Relaxed point defects in CuIn2Mg4AgAlLiS10 (P21)

Each is one defect in a periodic cell, named by the atoms that it adds and removes. Nearby atoms may have rearranged, and its site needn't be the most stable one. Unless it was free, the lattice is the bulk crystal's, which may come from another functional.

Al in place of one Li atom (Ag4Al5Cu4In8Li3Mg16S40, charge +2), loosely relaxed in r2SCAN:
80
Lattice="8.0104 -6.4714 0.0352 8.0104 6.4714 0.0352 -1.9286 0 17.0889" pbc="T T T"
S 6 -0.752 1.021
In 5.992 -3.232 1.086
S 14.018 -0.744 1.061
In 5.994 3.25 1.094
Cu 10.028 -3.221 1.245
S 2.008 -0.908 1.233
Cu 10.014 3.247 1.232
S 10.019 -0.905 1.268
Mg -0.031 0.017 2.198
Mg 4.04 -0.014 2.249
Mg 7.966 -0.019 2.247
S 8.06 2.437 2.244
S 8.068 -4.005 2.254
Mg 12.044 0.018 2.261
S 3.943 2.441 2.276
S 11.939 2.468 2.304
Mg 8.015 3.252 4.502
Mg 4.094 -3.266 4.584
Mg 7.929 -3.272 4.563
S 4.216 -0.782 4.611
S 7.829 -0.79 4.61
S 12.203 -0.81 4.6
Mg 4.006 3.235 4.554
S 7.859 5.675 4.588
Ag 2.022 0.015 5.591
Ag 10.023 0.003 5.6
Al 14.025 -0.036 5.629
S 9.985 -3.912 5.737
Al 6.025 -0.063 5.713
S 9.995 2.55 5.697
S 6.02 -4.265 5.775
S 6.048 2.317 5.844
S 6.11 -0.797 7.844
S 6.041 5.518 7.805
Li 6.125 -3.271 8.003
Al 6.048 3.216 7.956
In 10.054 3.28 8.018
In 9.959 -3.181 8.068
S 1.993 -0.735 8.053
S 9.981 -0.725 8.069
S 4.19 2.502 9.03
S 4.077 -4.006 9.072
In 4.114 -0.083 9.089
Li 0.004 -0.027 9.179
Li 7.986 -0.025 9.212
In 12.026 0.012 9.167
S 7.865 2.534 9.215
S 8.056 -4.055 9.351
S 0.044 -0.966 11.393
S 8.09 -0.976 11.422
S 4.115 -0.662 11.442
Ag 4.09 -3.213 11.547
Al 8.097 -3.236 11.492
S 12.131 -0.693 11.491
Al 8.019 3.27 11.515
Ag 4.072 3.245 11.587
Mg 2.016 -0.027 12.541
S 1.894 2.43 12.532
S 9.864 2.43 12.476
S 6.268 -4.022 12.551
Mg 6.168 -0.056 12.618
Mg 10.028 -0.034 12.585
S 6.241 2.409 12.551
Mg 14.16 0.004 12.665
S 2.161 -0.797 14.845
Mg 10.049 3.22 14.85
Mg 6.13 -3.245 14.9
Mg 10.055 -3.233 14.901
S 6.015 -0.793 14.919
S 10.172 -0.777 14.896
Mg 6.12 3.228 14.901
S 6.019 5.68 14.915
S 4.068 -4.138 15.866
Cu 4.068 0.02 15.913
S 4.071 2.332 15.886
In 0.097 -0.007 16.003
In 8.095 0 16.041
Cu 12.09 0.025 15.952
S 8.096 -3.995 16.137
S 8.097 2.483 16.118

Al in place of one Li atom (Ag4Al5Cu4In8Li3Mg16S40, charge +1, atomic moments summing to 0.6 μB), loosely relaxed in r2SCAN:
80
Lattice="8.0104 -6.4714 0.0352 8.0104 6.4714 0.0352 -1.9286 0 17.0889" pbc="T T T"
S 6.002 -0.748 1.019
In 5.99 -3.229 1.081
S 14.014 -0.74 1.055
In 5.989 3.252 1.094
Cu 10.032 -3.217 1.247
S 2.017 -0.902 1.227
Cu 10.014 3.25 1.236
S 10.021 -0.899 1.272
S 8.066 -4.004 2.236
Mg -0.028 0.018 2.189
S 8.053 2.439 2.231
Mg 4.045 -0.013 2.26
Mg 7.968 -0.016 2.256
Mg 12.047 0.017 2.277
S 3.944 2.443 2.277
S 11.946 2.467 2.291
Mg 8.029 3.245 4.505
Mg 4.104 -3.271 4.58
Mg 7.94 -3.269 4.553
S 4.229 -0.787 4.601
S 7.846 -0.791 4.598
S 12.227 -0.819 4.595
Mg 4.022 3.228 4.569
S 7.884 5.674 4.551
Al 14.06 -0.054 5.627
Ag 2.037 0.026 5.604
Ag 10.049 -0.001 5.634
S 10.018 2.536 5.63
S 9.987 -3.901 5.703
Al 6.04 -0.073 5.713
S 6.038 -4.277 5.75
S 6.061 2.3 5.838
S 6.123 -0.819 7.828
S 6.11 5.493 7.765
Li 6.123 -3.285 7.994
Al 6.064 3.208 7.969
In 10.032 3.294 8.021
In 9.94 -3.182 8.072
S 1.996 -0.654 8.053
S 9.99 -0.713 8.09
S 4.193 2.542 9.03
S 4.112 -3.994 9.07
In 4.118 -0.045 9.079
Li 7.982 -0.051 9.211
Li 0.009 -0.02 9.189
In 12.078 0.024 9.171
S 7.786 2.473 9.286
S 8.01 -4.057 9.376
S 0.027 -0.978 11.409
S 8.073 -0.984 11.444
Ag 4.075 -3.223 11.514
Al 8.068 -3.246 11.496
S 4.108 -0.668 11.453
S 12.107 -0.7 11.536
Al 7.979 3.251 11.513
Ag 4.063 3.245 11.568
Mg 2.011 -0.033 12.523
S 1.878 2.424 12.531
S 9.841 2.433 12.486
S 6.249 -4.026 12.581
Mg 6.147 -0.054 12.617
Mg 10.015 -0.027 12.58
S 6.215 2.408 12.595
Mg 14.138 0 12.661
S 2.16 -0.793 14.841
Mg 10.042 3.223 14.836
Mg 6.13 -3.242 14.904
Mg 10.052 -3.231 14.883
S 6.017 -0.789 14.929
S 10.162 -0.776 14.898
Mg 6.115 3.236 14.912
S 6.023 5.687 14.925
S 4.062 -4.131 15.861
Cu 4.065 0.023 15.911
Cu 12.085 0.029 15.947
S 4.062 2.336 15.886
In 0.102 -0.002 16
In 8.096 0.004 16.048
S 8.101 -3.99 16.138
S 8.097 2.487 16.121

Al in place of one Ag atom (Ag3Al5Cu4In8Li4Mg16S40, charge +2), relaxed in r2SCAN:
80
Lattice="8.0104 -6.4714 0.0352 8.0104 6.4714 0.0352 -1.9286 0 17.0889" pbc="T T T"
In 6.001 -3.219 1.103
S 5.989 -0.735 1.068
S 14.033 -0.733 1.1
In 5.992 3.254 1.097
Cu 10.02 -3.182 1.218
S 2.004 -0.903 1.197
Cu 10.018 3.247 1.224
S 10.015 -0.871 1.269
S 8.09 -4.002 2.248
Mg 0.004 0.035 2.169
Mg 3.992 0.044 2.188
Mg 7.973 0.029 2.252
Mg 12.045 0.034 2.276
S 3.912 2.478 2.264
S 8.071 2.487 2.258
S 11.936 2.493 2.314
Mg 7.922 -3.28 4.536
Mg 4.02 -3.284 4.592
S 7.725 -0.827 4.585
S 12.31 -0.819 4.604
Mg 4.073 3.201 4.567
Mg 7.959 3.193 4.553
S 3.943 -0.689 4.693
S 8.072 5.773 4.722
Ag 10.016 -0.061 5.533
S 6.004 -4.185 5.717
Al 5.979 0.037 5.729
S 6.012 2.283 5.719
S 9.965 2.516 5.707
S 9.979 -4.151 5.765
Al 2.002 0.021 5.753
Al 14.038 0.04 5.78
S 6.066 -0.808 7.805
S 14.102 -0.779 7.863
S 1.991 -0.723 7.897
Li 6.1 -3.26 7.987
S 9.993 -0.809 7.995
Li 6.126 3.249 7.97
In 9.978 3.149 8.085
In 9.989 -3.248 8.237
S 4.082 -3.984 9.048
In 12.068 0.004 9.085
In 4.14 0.052 9.08
S 4.131 2.501 9.06
Li -0.042 -0.018 9.177
Li 8.02 -0.034 9.192
S 8 2.449 9.337
S 7.979 -4.054 9.366
S 0.096 -0.99 11.383
S 8.084 -0.988 11.435
S 4.086 -0.715 11.387
S 12.119 -0.686 11.436
Ag 4.08 -3.273 11.541
Al 8.079 -3.245 11.514
Al 8.095 3.222 11.498
Ag 4.087 3.244 11.555
Mg 2.029 -0.026 12.54
S 1.893 2.428 12.534
S 6.266 2.412 12.544
S 6.259 -4.055 12.563
Mg 6.137 -0.045 12.583
Mg 10.044 -0.039 12.573
Mg 14.164 -0.042 12.606
S 9.9 2.418 12.575
Mg 6.12 -3.242 14.883
Mg 10.055 -3.234 14.888
S 2.172 -0.785 14.862
S 5.999 -0.786 14.91
S 10.184 -0.781 14.909
Mg 6.124 3.222 14.871
Mg 10.054 3.23 14.891
S 6.008 5.679 14.892
S 4.076 -4.134 15.904
Cu 4.072 0.025 15.939
S 4.074 2.34 15.897
In 0.082 0.011 15.955
In 8.093 0.004 16.015
Cu 12.1 0.022 15.968
S 8.089 -3.98 16.128
S 8.085 2.485 16.127

Al in place of one Ag atom (Ag3Al5Cu4In8Li4Mg16S40, charge +1, atomic moments summing to 0.6 μB), loosely relaxed in r2SCAN:
80
Lattice="8.0104 -6.4714 0.0352 8.0104 6.4714 0.0352 -1.9286 0 17.0889" pbc="T T T"
In 5.974 -3.212 1.11
S 5.983 -0.726 1.07
S 14.049 -0.725 1.105
In 6.017 3.262 1.077
Cu 10.021 -3.174 1.228
S 2.011 -0.896 1.204
Cu 10.026 3.255 1.232
S 10.02 -0.864 1.27
S 8.068 -3.992 2.211
Mg 0.014 0.044 2.193
Mg 3.996 0.051 2.215
S 3.945 2.487 2.214
S 8.079 2.471 2.247
Mg 7.973 0.014 2.263
Mg 12.057 0.018 2.29
S 11.928 2.474 2.321
Mg 7.964 -3.313 4.524
Mg 4.107 3.171 4.53
Mg 4.056 -3.325 4.608
S 7.765 -0.852 4.58
S 12.326 -0.843 4.601
Mg 7.969 3.16 4.551
S 4.016 -0.769 4.664
S 8.054 5.705 4.692
S 10.041 -4.291 5.44
Ag 10.046 -0.085 5.6
S 6.044 -4.217 5.715
Al 2.034 -0.041 5.666
Al 6.018 0.005 5.733
S 6.028 2.252 5.709
S 9.983 2.507 5.687
Al 14.056 0.006 5.79
S 6.081 -0.804 7.815
S 2.011 -0.726 7.848
S 14.106 -0.786 7.874
Li 6.154 -3.255 8.003
Li 6.072 3.236 7.991
In 9.821 -3.202 8.117
S 10.003 -0.62 8.071
In 9.998 3.129 8.081
S 4.063 2.53 9.045
S 4.124 -3.891 9.062
In 4.136 0.111 9.054
In 12.097 0.083 9.1
Li -0.032 -0.032 9.182
Li 8.011 0.002 9.231
S 7.988 2.491 9.34
S 7.84 -4.131 9.506
S 0.088 -0.99 11.411
S 4.065 -0.7 11.368
S 12.135 -0.671 11.447
S 8.058 -0.997 11.475
Ag 4.056 3.245 11.522
Al 8.082 3.225 11.504
Ag 4.08 -3.26 11.558
Al 8.018 -3.265 11.553
Mg 2.027 -0.004 12.528
S 6.248 2.414 12.547
Mg 10.045 -0.055 12.558
Mg 6.106 -0.044 12.58
Mg 14.158 -0.016 12.615
S 1.87 2.443 12.564
S 9.889 2.407 12.575
S 6.214 -4.037 12.671
Mg 6.106 -3.222 14.949
Mg 10.054 -3.224 14.892
S 2.17 -0.778 14.86
S 5.994 -0.767 14.929
S 10.186 -0.771 14.915
Mg 6.133 3.228 14.86
Mg 10.047 3.236 14.875
S 6.012 5.682 14.905
S 4.049 -4.129 15.915
Cu 4.062 0.036 15.942
S 4.085 2.35 15.879
In 0.084 0.019 15.962
In 8.097 0.015 16.018
Cu 12.104 0.025 15.972
S 8.096 -3.973 16.145
S 8.088 2.498 16.132

Al in place of one Cu atom (Ag4Al5Cu3In8Li4Mg16S40, charge +2), loosely relaxed in r2SCAN:
80
Lattice="8.0104 -6.4714 0.0352 8.0104 6.4714 0.0352 -1.9286 0 17.0889" pbc="T T T"
S 5.99 -0.7 1.027
In 5.907 -3.167 1.081
S 14.013 -0.699 1.06
In 6.072 3.303 1.082
Al 10.009 -3.221 1.194
S 2.003 -0.88 1.224
S 10.013 -0.943 1.221
Cu 10.015 3.251 1.255
S 8.13 -3.963 2.234
S 3.856 2.515 2.244
Mg -0.033 -0.036 2.267
Mg 4.017 -0.029 2.302
Mg 7.923 0.016 2.324
S 8.069 2.462 2.264
S 11.929 2.464 2.319
Mg 12.081 0.016 2.358
S 4.193 -0.8 4.58
S 7.84 -0.801 4.595
S 12.194 -0.808 4.622
Mg 7.951 3.226 4.615
S 7.83 5.677 4.588
Mg 4.019 -3.251 4.658
Mg 7.957 -3.229 4.68
Mg 4.012 3.238 4.725
Ag 2.007 -0.031 5.634
S 6.003 -4.231 5.676
Al 6.007 -0.019 5.694
Ag 10.019 0.004 5.683
Al 14.019 -0.019 5.728
S 5.998 2.24 5.673
S 9.963 -3.952 5.77
S 9.962 2.542 5.753
S 6.086 -0.826 7.797
S 14.096 -0.828 7.829
Li 6.115 -3.279 7.963
Li 6.12 3.19 7.962
S 1.967 -0.785 8.068
S 9.98 -0.788 8.107
In 10.006 3.219 8.149
In 10.007 -3.252 8.171
In 4.085 -0.022 9.03
S 4.121 -4.022 9.058
In 12.102 -0.017 9.064
S 4.123 2.447 9.061
Li -0.032 -0.044 9.162
Li 7.979 -0.046 9.202
S 8.001 -4.062 9.365
S 8.006 2.403 9.355
S 0.076 -1.003 11.419
S 4.12 -0.718 11.41
S 12.141 -0.717 11.442
Ag 4.088 -3.264 11.509
Al 8.083 -3.254 11.475
S 8.087 -0.999 11.469
Ag 4.075 3.208 11.509
Al 8.084 3.212 11.466
Mg 2.047 -0.041 12.47
Mg 6.134 -0.022 12.535
Mg 10.072 -0.022 12.49
S 1.88 2.411 12.547
S 6.273 -4.061 12.577
Mg 14.159 -0.04 12.583
S 6.266 2.421 12.566
S 9.9 2.422 12.571
Mg 6.062 -3.196 14.816
Mg 10.123 -3.188 14.815
Mg 6.131 3.235 14.847
Mg 10.053 3.243 14.845
S 2.176 -0.758 14.854
S 5.99 -0.759 14.901
S 10.207 -0.749 14.878
S 6.007 5.706 14.909
S 4.075 -4.106 15.904
In 8.101 0.045 15.878
Cu 4.067 0.053 15.916
Cu 12.1 0.056 15.95
S 4.074 2.362 15.903
In 0.091 -0.089 15.971
S 8.094 -3.945 16.149
S 8.095 2.498 16.143

Al in place of one Cu atom (Ag4Al5Cu3In8Li4Mg16S40, charge +1, atomic moments summing to 0.6 μB), loosely relaxed in r2SCAN:
80
Lattice="8.0104 -6.4714 0.0352 8.0104 6.4714 0.0352 -1.9286 0 17.0889" pbc="T T T"
S 5.982 -0.658 1.03
In 5.88 -3.192 1.075
S 14.019 -0.671 1.062
In 6.093 3.27 1.075
Al 10.011 -3.231 1.241
S 2.004 -0.879 1.237
Cu 10.019 3.264 1.237
S 10.013 -0.952 1.253
S 8.154 -3.977 2.266
Mg -0.034 -0.023 2.262
Mg 4.018 -0.016 2.301
Mg 7.922 0.018 2.321
S 8.131 2.444 2.3
S 3.832 2.501 2.285
Mg 12.084 0.014 2.357
S 11.866 2.439 2.362
Mg 4.015 -3.261 4.649
S 4.192 -0.806 4.592
S 7.836 -0.808 4.607
S 12.197 -0.813 4.639
Mg 7.957 3.215 4.609
S 7.828 5.671 4.595
Mg 7.966 -3.241 4.661
Mg 4.004 3.228 4.706
Ag 2.003 -0.03 5.625
S 6.008 -4.232 5.686
Al 6.006 -0.021 5.692
Ag 10.015 0.007 5.669
Al 14.022 -0.02 5.727
S 5.995 2.239 5.683
S 9.964 -3.95 5.792
S 9.964 2.545 5.777
S 6.085 -0.819 7.805
S 14.1 -0.821 7.838
Li 6.112 -3.273 7.957
Li 6.114 3.196 7.956
S 1.97 -0.779 8.071
S 9.984 -0.781 8.107
In 10.008 -3.247 8.171
In 10.009 3.225 8.152
In 4.086 -0.013 9.032
S 4.124 -4.015 9.063
In 12.105 -0.01 9.064
S 4.124 2.457 9.071
Li -0.029 -0.037 9.162
Li 7.983 -0.039 9.198
S 8.001 2.411 9.341
S 7.996 -4.056 9.357
S 0.074 -1.002 11.408
S 4.119 -0.713 11.403
S 12.14 -0.71 11.436
Ag 4.095 -3.261 11.52
Al 8.081 -3.254 11.469
S 8.084 -0.998 11.454
Ag 4.07 3.215 11.528
Al 8.081 3.211 11.455
Mg 2.045 -0.042 12.478
Mg 6.135 -0.028 12.548
Mg 10.068 -0.027 12.501
S 1.872 2.411 12.538
S 6.269 2.418 12.545
S 9.896 2.42 12.544
S 6.281 -4.061 12.57
Mg 14.158 -0.04 12.593
Mg 6.065 -3.2 14.826
Mg 10.119 -3.192 14.822
S 2.179 -0.761 14.834
Mg 6.133 3.24 14.834
Mg 10.052 3.246 14.829
S 5.99 -0.768 14.887
S 10.208 -0.76 14.859
S 6.007 5.704 14.896
S 4.064 -4.115 15.83
S 4.085 2.358 15.83
In 8.104 0.042 15.906
Cu 4.068 0.055 15.909
Cu 12.098 0.055 15.944
In 0.094 -0.088 15.982
S 8.095 2.517 16.123
S 8.095 -3.934 16.17

In in place of one S atom (Ag4Al4Cu4In9Li4Mg16S39, charge +1), loosely relaxed in r2SCAN:
80
Lattice="8.0104 -6.4714 0.0352 8.0104 6.4714 0.0352 -1.9286 0 17.0889" pbc="T T T"
S 6.06 -0.708 1.028
In 6.101 3.302 0.986
In 6.004 -3.186 1.071
S 14.079 -0.69 1.06
Cu 10.034 -3.146 1.228
S 2.044 -0.841 1.23
S 10.043 -0.841 1.25
Cu 10.054 3.314 1.233
S 4.019 2.489 2.08
Mg 0.013 0.048 2.229
Mg 4.081 0.034 2.229
Mg 12.083 0.039 2.233
Mg 8.02 0.084 2.238
S 8.102 -3.949 2.286
S 8.107 2.527 2.254
S 11.962 2.479 2.293
Mg 4.34 3.306 4.28
Mg 7.447 -2.963 4.357
S 4.421 -0.955 4.483
Mg 4.049 -3.425 4.619
S 12.251 -0.758 4.579
S 7.935 -0.652 4.618
Mg 7.947 3.202 4.577
S 7.87 5.713 4.607
In 2.1 1.729 5.421
Ag 2.196 -1.03 5.632
Al 6.063 0.021 5.72
S 5.982 2.284 5.723
S 6.03 -4.224 5.798
Ag 10.132 -0.05 5.78
Al 14.045 -0.02 5.771
S 9.961 2.615 5.801
S 6.055 -0.763 7.823
S 14.07 -0.82 7.859
In 9.671 -3.389 7.969
Li 6.009 3.217 8.035
Li 6.072 -3.207 8.08
S 9.924 -0.841 8.135
S 1.948 -0.726 8.099
In 9.965 3.24 8.265
S 3.941 2.531 9.004
S 4.071 -4.046 9.067
In 12.024 -0.068 9.094
In 4.084 0.11 9.095
Li -0.113 0.011 9.222
Li 7.979 -0.036 9.24
S 7.941 2.437 9.375
S 7.813 -4.065 9.51
S 0.07 -0.983 11.437
S 4.106 -0.687 11.422
Ag 4.06 -3.243 11.506
S 8.072 -0.967 11.493
S 12.13 -0.679 11.477
Ag 4.011 3.244 11.469
Al 8.052 3.231 11.509
Al 8.025 -3.228 11.562
Mg 2.034 -0.004 12.521
S 6.211 2.443 12.535
S 6.204 -4.01 12.648
Mg 6.131 -0.01 12.594
Mg 10.051 -0.02 12.561
Mg 14.155 0.015 12.622
S 1.856 2.44 12.57
S 9.875 2.437 12.58
Mg 6.166 3.265 14.828
Mg 6.134 -3.196 14.921
Mg 10.06 -3.202 14.884
S 2.19 -0.75 14.865
S 6.033 -0.749 14.922
S 10.204 -0.749 14.909
Mg 10.065 3.27 14.87
S 6.041 5.713 14.911
S 4.119 2.368 15.816
S 4.08 -4.106 15.894
Cu 4.097 0.06 15.918
Cu 12.121 0.056 15.941
In 0.11 0.039 15.976
In 8.121 0.051 16.001
S 8.1 -3.951 16.149
S 8.106 2.534 16.132

In in place of one S atom (Ag4Al4Cu4In9Li4Mg16S39, charge +3), relaxed in r2SCAN:
80
Lattice="8.0104 -6.4714 0.0352 8.0104 6.4714 0.0352 -1.9286 0 17.0889" pbc="T T T"
Mg 11.963 0.931 0.375
S 6.06 -0.662 1.026
In 6.103 -3.094 1.249
Cu 10.058 -3.061 1.235
S 1.975 -0.891 1.222
S 10.123 -0.736 1.212
In 5.971 3.27 1.183
S 13.837 -0.671 1.284
Cu 10.044 3.267 1.263
Mg 4.028 0.022 2.151
Mg -0.051 0.074 2.21
S 8.163 -3.957 2.276
Mg 8.032 0.097 2.258
S 3.887 2.487 2.292
S 8.08 2.541 2.281
S 11.983 2.478 2.361
In 11.938 -0.298 3.423
S 7.891 -0.786 4.544
Mg 8.017 -3.216 4.589
S 4.208 -0.593 4.582
Mg 7.968 3.193 4.622
S 7.721 5.664 4.552
Mg 4.006 -3.086 4.667
Mg 3.982 2.129 4.686
Ag 10.053 0.021 5.618
S 6.014 -4.122 5.71
Ag 1.857 -0.028 5.711
Al 6.14 -0.017 5.744
S 9.932 -3.941 5.835
S 6.088 2.233 5.801
S 10.021 2.556 5.759
Al 14.418 0.21 6.023
S 6.124 -0.857 7.819
S 6.099 5.64 7.872
S 10.064 -0.786 8.016
Li 6.176 -3.267 8.051
S 1.978 -0.822 8.086
Li 6.165 3.161 8.052
In 10.059 -3.255 8.234
In 10.029 3.184 8.201
In 4.107 -0.041 9.039
S 4.16 -4.02 9.088
S 4.164 2.424 9.11
Li 8.055 -0.103 9.222
In 12.085 0.006 9.166
Li 0.031 -0.057 9.268
S 8.049 -4.074 9.408
S 8.042 2.353 9.403
S 4.082 -0.742 11.399
Al 8.092 -3.294 11.543
S 0.067 -1.052 11.473
S 8.095 -1.035 11.511
S 12.111 -0.784 11.491
Al 8.111 3.165 11.525
Ag 4.104 -3.276 11.556
Ag 4.128 3.124 11.59
Mg 6.102 -0.069 12.51
Mg 2.03 -0.037 12.508
S 6.258 -4.133 12.587
Mg 10.06 -0.064 12.585
Mg 14.136 -0.109 12.634
S 1.904 2.41 12.597
S 9.937 2.385 12.61
S 6.311 2.368 12.656
S 5.757 -0.905 14.825
Mg 6.019 -3.371 14.869
Mg 10.038 -3.264 14.92
S 2.095 -0.761 14.879
Mg 6.14 3.196 14.943
Mg 10.015 3.274 14.851
S 10.12 -0.776 14.994
S 5.976 5.655 14.976
In 7.818 -0.207 15.823
Cu 3.964 0.083 15.925
In 0.048 0.057 16.004
S 4.069 2.381 15.969
S 3.935 -4.173 16.072
Cu 12.106 -0.075 16.066
S 8.024 -3.929 16.159
S 8.157 2.319 16.195

In in place of one S atom (Ag4Al4Cu4In9Li4Mg16S39, charge -1, atomic moments summing to 0.9 μB), loosely relaxed in r2SCAN:
80
Lattice="8.0104 -6.4714 0.0352 8.0104 6.4714 0.0352 -1.9286 0 17.0889" pbc="T T T"
S 5.961 -0.682 1.016
In 5.921 -3.168 1.066
S 14.057 -0.687 1.056
In 6.057 3.298 1.059
S 2.006 -0.827 1.243
S 10.015 -0.848 1.244
Cu 10.017 3.328 1.228
Cu 10.012 -3.166 1.255
S 7.993 -3.938 2.165
Mg 7.953 0.014 2.246
S 3.996 2.534 2.178
S 8.097 2.458 2.215
Mg 12.063 0.016 2.272
Mg -0.024 0.076 2.293
Mg 4.019 0.079 2.319
S 11.903 2.458 2.274
Mg 7.786 -3.136 4.46
S 4.37 -0.982 4.496
Mg 4.211 3.322 4.489
S 7.717 5.511 4.532
Mg 4.052 -3.407 4.61
S 7.887 -0.706 4.594
S 12.193 -0.712 4.609
Mg 7.954 3.079 4.571
In 1.98 1.985 5.33
Ag 2.059 -0.712 5.535
S 6.018 -4.245 5.743
Al 6.028 -0.026 5.694
Al 14.035 -0.028 5.733
S 6.02 2.228 5.736
Ag 10.043 -0.058 5.811
S 9.981 2.555 5.791
S 6.073 -0.811 7.813
S 14.104 -0.829 7.848
In 9.914 -3.356 7.907
Li 6.173 -3.272 8.017
Li 6.077 3.188 8.007
S 1.987 -0.821 8.106
S 9.979 -0.786 8.213
In 10.034 3.19 8.212
In 4.088 0.088 9.031
S 4.155 -4.032 9.079
In 12.096 -0.041 9.09
S 4.101 2.516 9.135
Li 7.977 -0.051 9.229
Li -0.029 0.021 9.163
S 7.997 2.413 9.373
S 7.948 -4.054 9.48
S 0.072 -0.978 11.421
S 4.112 -0.67 11.412
Ag 4.101 -3.214 11.502
Al 8.057 -3.235 11.525
S 8.071 -0.967 11.505
S 12.152 -0.671 11.494
Al 8.076 3.232 11.48
Ag 4.046 3.247 11.551
Mg 2.041 0.005 12.497
Mg 10.06 -0.011 12.543
S 6.24 -4.006 12.641
Mg 6.124 -0.006 12.59
Mg 14.173 0.021 12.623
S 1.867 2.449 12.59
S 6.268 2.443 12.573
S 9.903 2.448 12.554
S 2.157 -0.735 14.846
Mg 10.042 3.285 14.84
Mg 6.118 -3.194 14.922
Mg 10.051 -3.188 14.898
S 6.01 -0.742 14.923
S 10.174 -0.733 14.896
Mg 6.141 3.284 14.852
S 6.029 5.732 14.913
S 4.098 2.397 15.841
S 4.042 -4.079 15.853
Cu 4.066 0.081 15.911
In 0.094 0.052 16.006
In 8.097 0.062 16.021
Cu 12.094 0.076 15.951
S 8.093 -3.939 16.149
S 8.095 2.548 16.116

In in place of one S atom (Ag4Al4Cu4In9Li4Mg16S39, charge -3), loosely relaxed in r2SCAN:
80
Lattice="8.0104 -6.4714 0.0352 8.0104 6.4714 0.0352 -1.9286 0 17.0889" pbc="T T T"
S 5.921 -0.64 1.023
In 5.919 -3.15 1.08
S 14.064 -0.645 1.055
In 6.039 3.308 1.108
Cu 10.015 -3.191 1.342
S 10.005 -0.853 1.25
S 1.99 -0.813 1.266
Cu 10.009 3.333 1.257
S 8.11 2.415 2.23
S 7.959 -3.878 2.257
Mg 7.93 -0.032 2.293
Mg 12.065 -0.039 2.324
Mg -0.034 0.14 2.335
S 11.891 2.415 2.27
S 3.997 2.572 2.312
Mg 3.986 0.126 2.388
S 4.466 -1.056 4.448
S 7.601 5.442 4.456
Mg 3.994 -3.474 4.619
S 7.933 -0.796 4.624
S 12.104 -0.838 4.643
Mg 8.04 3.029 4.601
Mg 7.73 -3.258 4.656
Mg 4.19 3.151 4.74
Ag 2.057 -1.149 5.296
In 1.905 1.773 5.259
Al 6.074 -0.096 5.727
S 5.882 -4.357 5.789
Al 13.962 -0.131 5.752
Ag 10.032 0.122 5.841
S 6.145 2.147 5.763
S 10.009 2.688 5.955
S 1.69 0.192 7.35
In 10.096 -3.265 7.699
S 6.006 -0.859 7.825
S 6.073 5.496 7.802
Li 6.242 -3.311 8.046
Li 6.167 3.031 8.08
S 9.984 -0.742 8.214
In 10.326 3.71 8.535
In 3.728 -0.12 8.834
Li -0.068 0.131 8.996
In 12.118 -0.095 9.121
S 4.123 2.373 9.092
S 4.379 -4.187 9.191
Li 7.947 -0.012 9.205
S 8.117 -3.958 9.422
S 8.155 2.435 9.383
S 0.085 -0.95 11.349
S 4.073 -0.625 11.409
Al 8.096 3.236 11.442
Ag 4.12 -3.161 11.485
Al 8.094 -3.209 11.478
S 8.063 -0.937 11.52
S 12.135 -0.764 11.547
Ag 4.042 3.13 11.455
Mg 2.026 0.022 12.488
Mg 10.062 0.013 12.531
S 6.289 -4.01 12.625
Mg 6.088 0.024 12.553
Mg 14.172 0.018 12.568
S 1.864 2.466 12.621
S 6.293 2.47 12.582
S 9.916 2.471 12.58
Mg 6.13 3.305 14.844
Mg 10.04 3.298 14.845
Mg 6.135 -3.186 14.895
Mg 10.044 -3.174 14.916
S 2.135 -0.72 14.855
S 6.008 -0.727 14.914
S 10.157 -0.714 14.904
S 6.031 5.758 14.893
S 4.05 -4.058 15.833
S 4.096 2.417 15.839
Cu 4.063 0.098 15.912
Cu 12.089 0.093 15.949
In 0.08 0.059 16.025
In 8.084 0.074 16.037
S 8.085 2.566 16.126
S 8.086 -3.925 16.198

In in place of one S atom (Ag4Al4Cu4In9Li4Mg16S39, charge +2, atomic moments summing to 0.5 μB), loosely relaxed in r2SCAN:
80
Lattice="8.0104 -6.4714 0.0352 8.0104 6.4714 0.0352 -1.9286 0 17.0889" pbc="T T T"
Mg 11.936 0.868 0.465
S 6.082 -0.68 1.03
Cu 10.052 -3.083 1.228
S 1.996 -0.906 1.21
S 10.113 -0.769 1.166
In 5.976 3.282 1.196
In 6.102 -3.118 1.28
S 13.843 -0.68 1.325
Cu 10.06 3.245 1.271
Mg 4.046 0.013 2.146
Mg -0.032 0.03 2.247
S 8.174 -3.988 2.276
Mg 8.073 0.082 2.262
S 3.891 2.472 2.283
S 8.086 2.529 2.285
S 11.99 2.466 2.4
In 11.966 -0.256 3.718
S 7.856 -0.828 4.53
Mg 8.019 -3.264 4.602
S 4.221 -0.582 4.579
Mg 7.999 3.26 4.611
S 7.862 5.705 4.59
Mg 4.07 -3.077 4.705
Mg 4.02 2.143 4.677
S 6.04 -4.097 5.727
Ag 1.946 0.017 5.723
Al 6.145 -0.02 5.737
Ag 9.898 0.074 5.685
Al 14.09 0.107 5.713
S 9.986 -3.888 5.831
S 6.131 2.234 5.793
S 10.04 2.583 5.765
S 6.125 -0.853 7.821
S 14.092 -0.79 7.793
Li 6.173 -3.289 8.03
Li 6.149 3.238 8.029
S 1.985 -0.806 8.098
S 10.042 -0.773 8.056
In 10.054 -3.244 8.226
In 10.036 3.199 8.196
In 4.112 -0.031 9.034
S 4.154 -4.019 9.095
In 12.132 -0.006 9.101
S 4.166 2.436 9.103
Li -0.023 -0.052 9.186
Li 8.038 -0.082 9.232
S 8.052 -4.068 9.415
S 8.032 2.38 9.394
S 0.063 -1.036 11.441
S 4.086 -0.734 11.395
Al 8.096 -3.294 11.546
S 8.096 -1.032 11.515
S 12.114 -0.757 11.459
Al 8.109 3.181 11.519
Ag 4.115 -3.274 11.554
Ag 4.13 3.157 11.574
Mg 6.104 -0.055 12.505
Mg 2.027 -0.04 12.502
S 6.265 -4.14 12.592
Mg 10.069 -0.052 12.579
Mg 14.133 -0.12 12.632
S 1.913 2.41 12.592
S 9.934 2.401 12.609
S 6.309 2.384 12.655
S 5.736 -0.916 14.786
Mg 5.994 -3.379 14.878
Mg 10.044 -3.258 14.92
S 2.086 -0.776 14.868
Mg 10.009 3.251 14.877
S 10.121 -0.78 14.973
Mg 6.149 3.184 14.964
S 5.963 5.647 14.976
In 7.798 -0.254 15.837
Cu 3.963 0.068 15.93
In 0.042 0.046 16.001
S 4.067 2.373 15.974
S 3.928 -4.189 16.091
S 8.02 -3.94 16.141
Cu 12.087 -0.093 16.102
S 8.155 2.298 16.199
